Relaxed structures from a DFT study of interstitial C near the interface of SiO2 on the polar faces of 4H-SiC

They can include metastable forms and reference structures, such as a clean host or a free molecule. Learned potentials proposed many of the starting structures, and made any amorphous part.

A periodic cell (C92H8O63Si120, charge +1, net moment 1 μB), relaxed in r2SCAN:
283
Lattice="11.0972 0 0 -0.4268 11.089 0 -0.8096 0.6209 25.9901" pbc="T T T"
C 4.07 4.632 0.493
C 4.941 1.628 0.643
C 3.18 7.621 0.632
C 7.963 1.035 0.742
C 0.976 5.291 0.728
C 6.169 6.861 0.7
C 8.299 9.01 0.733
C 10.86 0.101 0.765
C 1.892 2.375 0.752
C 10.018 3.04 0.78
C 7.037 3.884 0.778
C 9.188 6.055 0.815
C 0.193 8.281 0.804
C 5.31 9.808 0.78
C 2.327 10.553 0.75
Si 3.631 2.894 1.225
Si 2.759 5.847 1.164
Si 5.745 5.127 1.291
Si 4.885 8.08 1.335
Si 1.904 8.813 1.342
Si 7.041 10.313 1.266
Si 1.468 0.655 1.375
Si 6.601 2.171 1.352
Si 0.61 3.569 1.38
Si 8.741 4.308 1.39
Si -0.219 6.577 1.431
Si 7.863 7.309 1.364
Si 9.999 9.49 1.392
Si 4.041 11.037 1.358
Si 9.639 1.356 1.494
C 2.752 5.841 3.119
C 6.594 2.15 3.236
C 3.622 2.897 3.154
C 5.729 5.111 3.191
C 7.877 7.314 3.24
C 4.881 8.07 3.216
C 1.908 8.804 3.229
C 7.036 10.309 3.188
C 4.037 11.034 3.237
C 1.472 0.666 3.255
C 9.603 1.384 3.327
C 0.62 3.605 3.258
C 8.737 4.352 3.261
C -0.221 6.569 3.285
C 10.006 9.519 3.266
Si 3.187 1.178 3.849
Si 5.31 3.387 3.837
Si 2.341 4.125 3.813
Si 4.449 6.34 3.818
Si 1.498 7.071 3.845
Si 6.593 8.57 3.835
Si 6.172 0.427 3.856
Si 0.212 1.893 3.914
Si 8.299 2.63 3.886
Si 10.446 4.842 3.886
Si 7.438 5.591 3.853
Si 9.584 7.801 3.888
Si 3.609 9.306 3.861
Si 0.623 10.025 3.879
Si 8.727 10.748 3.895
C 5.31 3.386 5.739
C 2.341 4.13 5.727
C 7.438 5.598 5.744
C 4.451 6.347 5.724
C 1.49 7.077 5.742
C 6.587 8.568 5.735
C 6.167 0.42 5.75
C 3.183 1.177 5.754
C 0.198 1.9 5.789
C 8.294 2.635 5.766
C 10.439 4.853 5.765
C 9.581 7.81 5.77
C 3.605 9.307 5.757
C 0.62 10.033 5.773
C 8.721 10.757 5.777
Si 1.48 0.673 6.395
Si 9.575 1.399 6.379
Si 6.582 2.143 6.37
Si 3.61 2.898 6.377
Si 0.636 3.633 6.371
Si 8.723 4.366 6.367
Si 5.726 5.116 6.356
Si 2.76 5.849 6.374
Si -0.22 6.583 6.366
Si 7.86 7.331 6.36
Si 4.881 8.071 6.367
Si 1.905 8.802 6.385
Si 10.007 9.535 6.394
Si 7.011 10.281 6.39
Si 4.034 11.03 6.384
C 8.722 4.37 8.246
C 5.72 5.124 8.243
C -0.22 6.594 8.244
C 7.854 7.342 8.239
C 1.473 0.68 8.287
C 9.568 1.402 8.252
C 6.573 2.138 8.255
C 3.608 2.897 8.28
C 0.637 3.64 8.252
C 2.754 5.854 8.275
C 4.88 8.073 8.268
C 1.901 8.806 8.279
C 10.004 9.544 8.281
C 7.005 10.288 8.284
C 4.028 11.029 8.285
Si 10.029 3.12 8.838
Si 6.983 3.869 8.833
Si 9.155 6.127 8.824
Si 7.862 0.927 8.904
Si 4.875 1.662 8.93
Si 1.902 2.413 8.909
Si 4.027 4.622 8.909
Si 1.048 5.362 8.898
Si 6.156 6.843 8.891
Si 3.183 7.578 8.915
Si 0.191 8.312 8.897
Si 8.287 9.056 8.9
Si 5.301 9.793 8.921
Si 2.325 10.533 8.909
Si -0.672 11.277 8.896
C 10.035 3.114 10.7
C 6.97 3.863 10.688
C 9.151 6.138 10.676
C 7.857 0.933 10.814
C 1.895 2.428 10.816
C 4.028 4.63 10.82
C 1.045 5.368 10.808
C 6.154 6.846 10.797
C 3.184 7.586 10.83
C 0.184 8.314 10.793
C 8.281 9.06 10.8
C 5.297 9.795 10.836
C 2.316 10.539 10.805
C -0.682 11.291 10.79
C 4.866 1.663 10.864
Si 8.717 4.373 11.097
Si 1.459 0.694 11.386
Si 9.561 1.441 11.421
Si 6.591 2.177 11.442
Si 0.591 3.652 11.421
Si 5.759 5.108 11.395
Si -0.268 6.58 11.392
Si 7.87 7.315 11.394
Si 1.887 8.815 11.421
Si 9.998 9.56 11.386
Si 7.007 10.294 11.444
Si 3.589 2.922 11.476
Si 2.756 5.862 11.454
Si 4.889 8.074 11.481
Si 4.011 11.011 11.476
C 8.718 4.363 12.823
C 1.455 0.707 13.258
C 5.801 5.096 13.285
C -0.297 6.555 13.3
C 7.887 7.29 13.299
C 1.864 8.816 13.31
C 9.996 9.579 13.26
C 7.004 10.296 13.344
C 9.545 1.47 13.387
C 6.602 2.189 13.381
C 3.568 2.95 13.434
C 0.549 3.67 13.363
C 2.773 5.881 13.37
C 4.002 10.998 13.414
C 4.903 8.071 13.452
Si 10.176 4.818 13.842
Si 7.622 5.456 13.809
Si 9.585 7.833 13.85
Si 3.163 1.19 13.914
Si 0.166 1.938 13.876
Si 8.333 2.901 13.871
Si 1.404 7.087 13.905
Si 0.591 10.06 13.853
Si 8.713 10.798 13.929
Si 6.155 0.448 13.975
Si 5.331 3.423 13.954
Si 2.229 4.216 14.023
Si 4.545 6.305 13.956
Si 6.656 8.544 13.99
Si 3.536 9.235 14.063
C 8.711 4.415 15.151
H 1.247 7.159 15.355
O 9.557 7.977 15.482
O 0.628 10.288 15.521
O 6.023 0.461 15.597
O 2.921 1.135 15.57
O 0.308 1.789 15.552
O 5.462 3.584 15.597
O 4.786 6.135 15.596
O 7.005 8.585 15.625
O 8.741 10.548 15.571
O 1.974 4.484 15.65
O 3.271 8.981 15.705
Si 1.427 0.702 15.962
Si 8.508 9.033 16.148
H 8.699 4.448 16.238
Si 5.16 4.858 16.546
H 10.256 1.699 17.033
Si 2.377 5.122 17.09
O 2.433 6.746 17.125
Si 3.094 8.227 17.142
Si 6.234 0.726 17.16
O 7.425 1.795 17.345
O 3.842 4.536 17.431
O 1.378 0.698 17.654
O 6.251 5.122 17.704
O 8.816 8.953 17.716
O 4.905 1.374 17.848
O 4.553 8.178 17.802
O 6.145 10.371 17.831
O 9.977 1.474 17.93
O 2.135 9.064 18.211
O 1.468 4.563 18.31
Si 8.593 2.133 18.41
C 1.852 11.486 18.433
O 8.768 3.744 18.531
Si 5.651 9.036 18.607
O 8.978 6.444 18.709
Si 8.427 7.952 18.925
O 6.816 7.986 18.961
Si 4.504 2.092 19.245
O 2.927 2.535 19.256
Si 5.868 4.907 19.306
Si 8.715 5.044 19.499
Si 1.67 9.931 19.495
O 5.432 3.357 19.558
Si 1.859 3.709 19.641
O 8.157 1.44 19.81
H 4.829 5.824 19.762
O 0.123 9.846 19.838
O 5.026 9.531 19.995
O 7.233 5.138 20.144
O 0.521 2.986 20.186
O 9.008 8.549 20.303
O 4.666 0.987 20.407
O 9.813 4.865 20.663
O 2.441 4.66 20.84
O 2.629 10.006 20.774
Si 10.029 9.614 20.939
Si 4.182 10.539 20.894
Si 8.696 1.172 21.31
Si -0.495 3.606 21.309
O 9.25 10.966 21.323
O 9.569 2.463 21.738
O 1.059 6.707 21.759
Si 1.683 5.255 22.164
O -0.324 8.981 22.213
O 7.409 0.984 22.276
O 4.806 10.501 22.358
O 0.457 4.211 22.489
Si 0.188 7.583 22.818
O 9.967 6.716 23.202
Si 5.743 11.538 23.185
O 2.582 5.51 23.477
O 5.203 1.548 23.807
O 8.82 4.429 24.094
O 1.152 7.865 24.086
O 4.139 3.697 24.22
O 9.73 1.997 24.317
O 5.11 5.995 24.308
O 3.938 8.172 24.271
O 6.667 8.292 24.271
O 2.374 10.096 24.315
O 8.771 10.315 24.347
O 0.016 11.26 24.319
O 2.638 1.577 24.36
Si 9.572 5.838 24.489
O 6.28 10.756 24.466
Si 3.711 5.176 24.602
Si 4.086 2.203 24.754
Si 5.332 7.521 24.825
Si 2.447 8.549 24.779
Si 7.371 9.655 24.887
Si 1.512 11.315 24.9
Si 9.649 11.606 24.896
Si 8.784 3.102 25.051
O 7.411 2.162 25.333
O -0.104 5.644 25.292
O 8.529 6.745 25.349
H 0.997 3.008 25.647
H 6.26 4.491 25.674
H -0.643 8.864 25.698
H 4.459 10.436 25.678

A periodic cell (C92H8O63Si120, charge +1, net moment 1 μB), relaxed in r2SCAN:
283
Lattice="11.0972 0 0 -0.4268 11.089 0 -0.8096 0.6209 25.9901" pbc="T T T"
C 4.066 4.636 0.514
C 4.933 1.636 0.633
C 3.174 7.624 0.633
C 7.96 1.039 0.729
C 1.887 2.38 0.75
C 0.968 5.298 0.72
C 6.162 6.863 0.699
C 8.285 9.02 0.711
C 2.319 10.557 0.748
C 10.853 0.106 0.757
C 10.013 3.046 0.776
C 7.032 3.887 0.774
C 9.18 6.059 0.814
C 0.185 8.285 0.801
C 5.304 9.812 0.777
Si 3.626 2.897 1.229
Si 2.753 5.853 1.168
Si 6.593 2.173 1.341
Si 5.741 5.13 1.296
Si 4.879 8.084 1.333
Si 1.896 8.817 1.34
Si 7.033 10.318 1.262
Si 1.461 0.659 1.37
Si 0.604 3.574 1.375
Si 8.736 4.311 1.388
Si -0.227 6.585 1.432
Si 7.854 7.319 1.357
Si 9.987 9.496 1.379
Si 4.034 11.042 1.35
Si 9.633 1.36 1.487
C 2.747 5.838 3.121
C 6.592 2.146 3.228
C 3.619 2.893 3.156
C 5.728 5.107 3.193
C 7.874 7.313 3.235
C 4.878 8.067 3.215
C 1.904 8.801 3.227
C 7.033 10.306 3.184
C 4.034 11.032 3.231
C 1.468 0.664 3.251
C 9.6 1.382 3.322
C 0.617 3.603 3.254
C 8.734 4.349 3.259
C -0.224 6.566 3.283
C 10.001 9.516 3.257
Si 3.183 1.174 3.848
Si 5.307 3.382 3.836
Si 2.338 4.12 3.814
Si 4.446 6.337 3.819
Si 1.495 7.068 3.846
Si 6.589 8.567 3.833
Si 6.168 0.424 3.853
Si 0.208 1.89 3.912
Si 8.295 2.626 3.883
Si 10.442 4.838 3.885
Si 7.436 5.588 3.853
Si 9.579 7.8 3.886
Si 3.605 9.303 3.859
Si 0.618 10.023 3.876
Si 8.723 10.746 3.892
C 6.166 0.41 5.746
C 5.309 3.374 5.737
C 2.34 4.118 5.726
C 7.438 5.588 5.743
C 4.45 6.337 5.723
C 1.49 7.067 5.742
C 6.587 8.559 5.731
C 3.181 1.166 5.752
C 0.197 1.89 5.787
C 8.293 2.625 5.763
C 10.439 4.842 5.764
C 9.581 7.8 5.766
C 3.604 9.298 5.753
C 0.619 10.023 5.769
C 8.72 10.748 5.772
Si 1.479 0.662 6.396
Si 9.575 1.389 6.379
Si 6.582 2.131 6.371
Si 3.609 2.886 6.379
Si 0.637 3.621 6.375
Si 8.724 4.353 6.368
Si 5.726 5.104 6.357
Si 2.759 5.836 6.376
Si -0.22 6.57 6.367
Si 7.861 7.32 6.359
Si 4.881 8.06 6.366
Si 1.905 8.791 6.383
Si 10.007 9.524 6.393
Si 7.011 10.271 6.389
Si 4.034 11.019 6.383
C 8.725 4.352 8.245
C 5.72 5.105 8.241
C -0.218 6.575 8.243
C 7.856 7.326 8.235
C 1.474 0.664 8.285
C 9.57 1.386 8.252
C 6.574 2.121 8.254
C 3.608 2.88 8.28
C 0.639 3.623 8.254
C 2.754 5.835 8.275
C 4.881 8.057 8.262
C 1.902 8.789 8.274
C 10.004 9.528 8.277
C 7.007 10.273 8.279
C 4.03 11.014 8.281
Si 10.033 3.102 8.845
Si 6.986 3.851 8.835
Si 9.157 6.108 8.825
Si 7.866 0.91 8.907
Si 4.877 1.645 8.933
Si 1.904 2.395 8.917
Si 4.028 4.602 8.915
Si 1.048 5.341 8.906
Si 6.158 6.824 8.887
Si 3.185 7.557 8.912
Si 0.192 8.293 8.895
Si 8.288 9.039 8.898
Si 5.303 9.776 8.917
Si 2.327 10.515 8.907
Si -0.67 11.259 8.898
C 10.043 3.091 10.706
C 6.976 3.841 10.687
C 9.154 6.114 10.676
C 7.864 0.914 10.816
C 1.899 2.402 10.826
C 4.03 4.602 10.824
C 1.046 5.339 10.817
C 6.158 6.821 10.787
C 3.188 7.556 10.821
C 0.186 8.287 10.786
C 8.281 9.038 10.793
C 5.301 9.774 10.823
C 2.321 10.514 10.797
C -0.678 11.266 10.788
C 4.871 1.643 10.865
Si 8.723 4.35 11.102
Si 1.463 0.664 11.391
Si 9.571 1.419 11.433
Si 6.596 2.156 11.448
Si 0.597 3.621 11.448
Si 5.763 5.085 11.393
Si -0.266 6.555 11.398
Si 7.871 7.292 11.392
Si 1.892 8.786 11.409
Si 9.999 9.533 11.38
Si 7.008 10.273 11.441
Si 3.592 2.895 11.495
Si 2.757 5.834 11.46
Si 4.895 8.051 11.466
Si 4.015 10.989 11.472
C 8.728 4.335 12.827
C 9.995 9.545 13.247
C 1.463 0.661 13.254
C 5.805 5.071 13.275
C -0.294 6.526 13.304
C 7.888 7.263 13.294
C 1.873 8.779 13.285
C 7.006 10.275 13.337
C 9.562 1.445 13.398
C 6.608 2.167 13.384
C 0.558 3.626 13.405
C 2.775 5.847 13.373
C 4.912 8.046 13.416
C 4.011 10.969 13.398
C 3.572 2.912 13.466
Si 7.625 5.43 13.806
Si 0.596 10.01 13.835
Si 3.159 1.137 13.933
Si 0.193 1.875 13.928
Si 8.342 2.873 13.877
Si 10.183 4.787 13.856
Si 4.548 6.289 13.934
Si 1.411 7.059 13.904
Si 9.584 7.805 13.851
Si 8.717 10.774 13.918
Si 6.155 0.426 13.976
Si 5.34 3.403 13.966
Si 6.655 8.522 13.979
Si 3.548 9.206 14.03
Si 2.239 4.186 14.063
C 8.711 4.393 15.153
H 1.257 7.141 15.352
O 9.538 7.954 15.482
O 0.627 10.147 15.5
O 6.008 0.46 15.598
O 2.927 0.999 15.578
O 0.358 1.644 15.59
O 5.504 3.607 15.599
O 4.793 6.154 15.567
O 6.992 8.576 15.614
O 8.74 10.532 15.555
O 2.002 4.463 15.694
O 3.315 8.942 15.658
Si 1.456 0.518 16.055
Si 8.496 9.023 16.136
H 8.691 4.432 16.239
Si 5.205 4.902 16.527
H 10.231 1.707 17.012
Si 2.426 5.117 17.131
O 2.453 6.743 17.117
Si 3.11 8.225 17.108
Si 6.163 0.755 17.165
O 7.341 1.841 17.366
O 3.911 4.556 17.433
O 6.312 5.266 17.642
O 8.799 8.992 17.703
O 4.809 1.408 17.821
O 4.562 8.172 17.789
O 9.887 1.464 17.883
O 6.076 10.411 17.862
C 1.583 0.576 17.975
O 2.144 9.13 18.083
O 1.334 1.689 18.308
Si 8.542 2.179 18.396
O 1.571 4.591 18.4
O 8.773 3.789 18.515
Si 5.619 9.051 18.623
O 9.03 6.508 18.682
Si 8.431 7.998 18.922
O 6.817 8.036 18.98
Si 4.653 2.207 19.241
Si 5.961 4.999 19.244
Si 1.581 10.165 19.173
O 5.693 3.408 19.396
O 3.166 2.743 19.526
Si 8.77 5.105 19.471
H 4.858 5.818 19.736
O 0.109 9.915 19.742
O 8.146 1.505 19.812
Si 1.97 3.793 19.77
O 4.94 9.508 20.005
O 7.295 5.275 20.117
O 0.629 3.063 20.323
O 9.017 8.613 20.288
O 5.021 1.102 20.353
O 2.59 10.507 20.385
O 9.864 4.911 20.635
Si 4.183 10.693 20.767
Si 10.05 9.695 20.879
O 2.462 4.801 20.96
Si 8.692 1.232 21.302
O 9.273 11.044 21.287
Si -0.473 3.67 21.35
O 9.559 2.532 21.739
O 1.037 6.799 21.803
Si 1.647 5.358 22.245
O -0.315 9.073 22.17
O 7.405 0.989 22.269
O 4.671 10.601 22.295
O 0.409 4.322 22.566
Si 0.146 7.683 22.824
Si 5.692 11.56 23.13
O 9.927 6.809 23.217
O 2.522 5.616 23.578
O 5.216 1.6 23.811
O 8.823 4.453 24.091
O 1.088 7.958 24.114
O 4.053 3.717 24.2
O 9.752 2.018 24.312
O 5.098 5.988 24.324
O 3.923 8.166 24.271
O 6.659 8.281 24.269
O 2.402 10.117 24.328
O 8.735 10.349 24.333
O 0.007 11.242 24.323
O 2.622 1.581 24.354
O 6.214 10.725 24.394
Si 9.566 5.872 24.475
Si 3.683 5.198 24.628
Si 4.065 2.221 24.737
Si 5.321 7.519 24.821
Si 2.436 8.564 24.78
Si 7.336 9.672 24.856
Si 1.506 11.317 24.896
Si 9.64 11.616 24.884
Si 8.793 3.116 25.04
O 7.431 2.152 25.324
O -0.113 5.675 25.285
O 8.516 6.752 25.357
H 0.997 3.013 25.644
H 6.256 4.5 25.67
H -0.646 8.863 25.696
H 4.458 10.438 25.675

A periodic cell (C92H8O63Si120, charge +2), relaxed in r2SCAN:
283
Lattice="11.0972 0 0 -0.4268 11.089 0 -0.8096 0.6209 25.9901" pbc="T T T"
C 4.074 4.63 0.493
C 4.948 1.625 0.632
C 3.183 7.618 0.635
C 7.966 1.03 0.742
C 1.896 2.374 0.746
C 0.975 5.284 0.723
C 6.172 6.859 0.699
C 8.298 9.014 0.722
C 2.331 10.551 0.744
C 10.863 0.1 0.761
C 10.018 3.036 0.779
C 7.039 3.881 0.777
C 9.19 6.051 0.81
C 0.196 8.281 0.8
C 5.313 9.806 0.774
Si 3.636 2.893 1.219
Si 2.761 5.846 1.165
Si 5.747 5.127 1.292
Si 4.888 8.08 1.334
Si 1.907 8.814 1.341
Si 7.04 10.312 1.268
Si 1.472 0.654 1.37
Si 6.601 2.169 1.352
Si 0.61 3.564 1.381
Si 8.741 4.305 1.392
Si -0.218 6.58 1.431
Si 7.863 7.314 1.361
Si 9.998 9.492 1.387
Si 4.044 11.037 1.352
Si 9.641 1.353 1.496
C 2.753 5.84 3.118
C 6.597 2.149 3.234
C 3.625 2.897 3.15
C 5.731 5.111 3.19
C 7.881 7.315 3.237
C 4.883 8.071 3.215
C 1.91 8.805 3.227
C 7.038 10.308 3.188
C 4.04 11.034 3.232
C 1.475 0.666 3.251
C 9.605 1.384 3.329
C 0.622 3.604 3.257
C 8.739 4.352 3.261
C -0.219 6.569 3.282
C 10.008 9.519 3.262
Si 3.188 1.18 3.848
Si 5.31 3.389 3.837
Si 2.343 4.125 3.813
Si 4.45 6.342 3.819
Si 1.5 7.074 3.846
Si 6.593 8.572 3.836
Si 6.172 0.428 3.858
Si 0.213 1.893 3.916
Si 8.3 2.631 3.888
Si 10.447 4.843 3.887
Si 7.439 5.593 3.854
Si 9.584 7.805 3.889
Si 3.61 9.309 3.861
Si 0.624 10.028 3.879
Si 8.727 10.749 3.897
C 5.31 3.388 5.738
C 2.342 4.132 5.726
C 7.439 5.601 5.744
C 4.452 6.35 5.723
C 1.492 7.08 5.742
C 6.588 8.571 5.734
C 6.168 0.423 5.75
C 3.184 1.179 5.753
C 0.2 1.902 5.79
C 8.295 2.637 5.767
C 10.441 4.856 5.765
C 9.582 7.813 5.769
C 3.606 9.31 5.756
C 0.621 10.036 5.772
C 8.721 10.76 5.777
Si 1.482 0.675 6.398
Si 9.577 1.401 6.382
Si 6.583 2.145 6.373
Si 3.611 2.9 6.38
Si 0.639 3.635 6.375
Si 8.725 4.368 6.37
Si 5.727 5.118 6.358
Si 2.762 5.851 6.376
Si -0.218 6.585 6.368
Si 7.862 7.333 6.362
Si 4.883 8.073 6.37
Si 1.907 8.804 6.387
Si 10.009 9.538 6.397
Si 7.012 10.283 6.393
Si 4.036 11.033 6.387
C 8.721 4.375 8.247
C 5.719 5.129 8.243
C -0.22 6.599 8.244
C 7.853 7.348 8.239
C 1.473 0.686 8.289
C 9.568 1.407 8.255
C 6.572 2.144 8.256
C 3.606 2.903 8.281
C 0.637 3.646 8.254
C 2.754 5.86 8.276
C 4.879 8.08 8.268
C 1.901 8.813 8.28
C 10.003 9.55 8.281
C 7.005 10.293 8.285
C 4.027 11.036 8.286
Si 10.029 3.125 8.842
Si 6.983 3.875 8.836
Si 9.155 6.132 8.826
Si 7.861 0.932 8.907
Si 4.874 1.669 8.934
Si 1.902 2.418 8.915
Si 4.027 4.627 8.914
Si 1.047 5.368 8.902
Si 6.156 6.848 8.892
Si 3.182 7.583 8.917
Si 0.191 8.318 8.9
Si 8.287 9.062 8.903
Si 5.3 9.8 8.924
Si 2.325 10.539 8.912
Si -0.672 11.282 8.901
C 10.034 3.122 10.704
C 6.968 3.872 10.69
C 9.149 6.146 10.677
C 7.854 0.942 10.816
C 1.893 2.435 10.823
C 4.026 4.636 10.825
C 1.043 5.377 10.81
C 6.153 6.853 10.796
C 3.182 7.595 10.83
C 0.181 8.322 10.794
C 8.28 9.068 10.802
C 5.295 9.807 10.837
C 2.315 10.549 10.807
C -0.683 11.298 10.796
C 4.864 1.675 10.867
Si 8.715 4.382 11.1
Si 1.458 0.701 11.394
Si 9.557 1.448 11.424
Si 6.588 2.188 11.447
Si 0.59 3.662 11.427
Si 5.757 5.117 11.398
Si -0.271 6.588 11.396
Si 7.868 7.324 11.397
Si 1.882 8.825 11.42
Si 9.996 9.568 11.392
Si 7.005 10.303 11.446
Si 3.585 2.93 11.488
Si 2.754 5.872 11.456
Si 4.889 8.084 11.476
Si 4.008 11.026 11.48
C 8.716 4.373 12.826
C 1.453 0.714 13.27
C 5.798 5.107 13.286
C -0.3 6.565 13.302
C 7.885 7.299 13.302
C 1.86 8.831 13.308
C 9.992 9.586 13.268
C 7.003 10.306 13.344
C 9.539 1.478 13.387
C 6.597 2.204 13.388
C 0.548 3.683 13.37
C 2.772 5.895 13.37
C 4.903 8.086 13.436
C 3.999 11.018 13.421
C 3.561 2.959 13.455
Si 10.173 4.829 13.846
Si 7.618 5.466 13.811
Si 3.152 1.2 13.944
Si 0.16 1.948 13.867
Si 8.329 2.912 13.873
Si 4.545 6.326 13.948
Si 1.402 7.1 13.902
Si 9.581 7.841 13.858
Si 0.585 10.069 13.862
Si 8.709 10.806 13.936
Si 6.158 0.46 13.974
Si 5.325 3.439 13.967
Si 2.228 4.235 14.034
Si 6.653 8.555 13.989
Si 3.54 9.255 14.037
C 8.708 4.426 15.153
H 1.241 7.182 15.349
O 0.284 1.796 15.541
O 9.549 7.983 15.492
O 0.601 10.291 15.545
O 6.051 0.466 15.597
O 2.887 1.139 15.614
O 5.447 3.62 15.609
O 4.8 6.186 15.587
O 6.996 8.592 15.627
O 8.735 10.552 15.583
O 1.98 4.524 15.661
O 3.288 9.02 15.672
Si 1.388 0.705 16
H 8.694 4.462 16.24
Si 8.497 9.034 16.16
Si 5.17 4.913 16.544
H 10.274 1.702 16.905
Si 2.375 5.194 17.092
O 2.39 6.823 17.122
Si 3.081 8.286 17.1
Si 6.278 0.718 17.156
O 7.523 1.743 17.331
O 3.852 4.647 17.442
O 6.287 5.154 17.686
O 8.798 8.95 17.736
O 4.943 1.373 17.826
O 10.107 1.469 17.838
O 4.513 8.21 17.805
O 6.168 10.362 17.833
C 1.283 0.941 17.898
O 2.127 9.236 18.091
O 1.468 4.644 18.317
Si 8.687 2.108 18.387
O 8.864 3.714 18.512
Si 5.639 9.036 18.6
O 9.007 6.44 18.692
O 1.581 0.465 18.929
O 6.779 7.948 18.929
Si 8.393 7.924 18.925
Si 4.543 2.141 19.199
O 3.013 2.674 19.174
Si 5.932 4.91 19.289
O 5.547 3.344 19.51
Si 8.783 5.028 19.476
Si 1.574 9.818 19.457
Si 1.916 3.774 19.622
O 8.281 1.39 19.77
H 4.889 5.801 19.786
O 0.074 9.527 19.824
O 5.008 9.547 19.983
O 7.304 5.12 20.12
O 0.598 2.996 20.168
O 4.638 1.027 20.362
O 8.889 8.503 20.351
O 9.874 4.846 20.643
O 2.58 10.085 20.654
O 2.479 4.708 20.84
Si 4.154 10.584 20.839
Si 9.978 9.507 20.965
Si 8.757 1.14 21.296
Si -0.434 3.588 21.294
O 9.317 10.935 21.291
O 9.635 2.431 21.715
O 1.063 6.715 21.768
O 7.436 0.946 22.222
Si 1.707 5.269 22.166
O -0.373 8.946 22.263
O 4.751 10.55 22.317
O 0.499 4.199 22.483
Si 0.181 7.554 22.844
Si 5.745 11.542 23.14
O 9.965 6.671 23.197
O 2.592 5.534 23.485
O 5.245 1.579 23.783
O 8.804 4.413 24.095
O 1.142 7.845 24.11
O 4.123 3.696 24.211
O 2.668 1.552 24.342
O 9.726 1.99 24.308
O 5.123 5.986 24.314
O 3.94 8.16 24.271
O 6.675 8.281 24.272
O 2.366 10.076 24.305
O 8.77 10.318 24.34
O 0.022 11.265 24.314
O 6.27 10.738 24.414
Si 9.564 5.813 24.491
Si 3.717 5.177 24.603
Si 4.106 2.198 24.735
Si 5.338 7.514 24.822
Si 2.448 8.534 24.782
Si 7.367 9.657 24.871
Si 1.52 11.305 24.89
Si 9.653 11.603 24.89
Si 8.782 3.088 25.052
O 7.415 2.144 25.338
O -0.11 5.635 25.296
O 8.532 6.735 25.351
H 0.999 3.007 25.641
H 6.265 4.489 25.673
H -0.64 8.862 25.695
H 4.468 10.432 25.671
